Relaxed structures: I4/mcm Zr2Ni(101) on P212121 As2O5(101)

6 cells of Zr2Ni(101) on 2 of As2O5(101), with [10-1] along [010]; the film is strained by +2.0% and +1.5% in the plane and −2.0% along its normal. The learned potential PET-MAD placed the film on the substrate, for up to three pairs of terminations. DFT then relaxed up to 6 Å on each side of the interface, with the rest of the substrate held and the rest of the film rigid, and the same atoms of each slab alone.

The strained slab of I4/mcm Zr2Ni(101) alone (36 Ni and 72 Zr atoms), relaxed in r2SCAN+rVV10:
108
Lattice="8.477 0 0 0 19.6367 0 0 0 24" pbc="T T F"
Zr 6.99 1.382 6.766
Zr 2.751 4.654 6.766
Zr 6.99 7.927 6.766
Zr 2.751 11.2 6.766
Zr 6.99 14.472 6.766
Zr 2.752 17.745 6.766
Ni 4.61 2.469 7.124
Ni 0.372 5.742 7.124
Ni 4.611 9.015 7.124
Ni 0.372 12.288 7.124
Ni 4.611 15.561 7.124
Ni 0.373 18.833 7.124
Zr 2.045 1.301 7.416
Zr 6.284 4.575 7.416
Zr 2.045 7.847 7.416
Zr 6.284 11.12 7.416
Zr 2.045 14.393 7.416
Zr 6.284 17.665 7.416
Zr 4.664 0.188 8.676
Zr 0.425 3.461 8.676
Zr 4.664 6.734 8.676
Zr 0.425 10.007 8.676
Zr 4.664 13.28 8.676
Zr 0.425 16.552 8.676
Ni 6.414 2.407 8.978
Ni 2.176 5.68 8.978
Ni 6.414 8.953 8.978
Ni 2.176 12.225 8.978
Ni 6.415 15.498 8.978
Ni 2.176 18.771 8.978
Zr 8.059 0.214 9.328
Zr 3.821 3.487 9.328
Zr 8.059 6.759 9.328
Zr 3.821 10.032 9.328
Zr 8.059 13.305 9.328
Zr 3.821 16.578 9.328
Zr 2.136 1.343 10.666
Zr 6.375 4.615 10.666
Zr 2.136 7.888 10.666
Zr 6.374 11.161 10.666
Zr 2.136 14.434 10.666
Zr 6.375 17.706 10.666
Ni 8.056 2.422 11.014
Ni 3.817 5.695 11.014
Ni 8.056 8.967 11.014
Ni 3.817 12.24 11.014
Ni 8.056 15.513 11.014
Ni 3.817 18.786 11.014
Zr 5.506 1.353 11.364
Zr 1.268 4.626 11.364
Zr 5.506 7.898 11.364
Zr 1.267 11.171 11.364
Zr 5.506 14.444 11.364
Zr 1.268 17.717 11.364
Zr 8.038 0.207 12.646
Zr 3.799 3.48 12.646
Zr 8.038 6.753 12.646
Zr 3.799 10.025 12.646
Zr 8.038 13.298 12.646
Zr 3.799 16.571 12.646
Ni 1.244 2.41 12.987
Ni 5.483 5.683 12.987
Ni 1.244 8.956 12.987
Ni 5.483 12.229 12.987
Ni 1.244 15.502 12.987
Ni 5.483 18.774 12.987
Zr 2.943 0.2 13.348
Zr 7.182 3.473 13.348
Zr 2.943 6.746 13.348
Zr 7.182 10.018 13.348
Zr 2.943 13.291 13.348
Zr 7.182 16.564 13.348
Zr 5.479 1.359 14.67
Zr 1.241 4.631 14.67
Zr 5.479 7.904 14.67
Zr 1.241 11.177 14.67
Zr 5.479 14.45 14.67
Zr 1.241 17.723 14.67
Ni 2.861 2.416 15.007
Ni 7.1 5.689 15.007
Ni 2.861 8.962 15.007
Ni 7.1 12.234 15.007
Ni 2.861 15.507 15.007
Ni 7.1 18.78 15.007
Zr 0.36 1.36 15.348
Zr 4.599 4.633 15.348
Zr 0.36 7.905 15.348
Zr 4.599 11.178 15.348
Zr 0.36 14.451 15.348
Zr 4.599 17.724 15.348
Zr 2.967 0.218 16.588
Zr 7.206 3.491 16.588
Zr 2.967 6.764 16.588
Zr 7.206 10.037 16.588
Zr 2.967 13.309 16.588
Zr 7.206 16.582 16.588
Ni 4.651 2.341 16.881
Ni 0.413 5.614 16.881
Ni 4.651 8.887 16.881
Ni 0.413 12.16 16.881
Ni 4.651 15.432 16.881
Ni 0.413 18.705 16.881
Zr 6.445 0.135 17.186
Zr 2.207 3.407 17.186
Zr 6.445 6.68 17.186
Zr 2.207 9.953 17.186
Zr 6.445 13.226 17.186
Zr 2.207 16.498 17.186
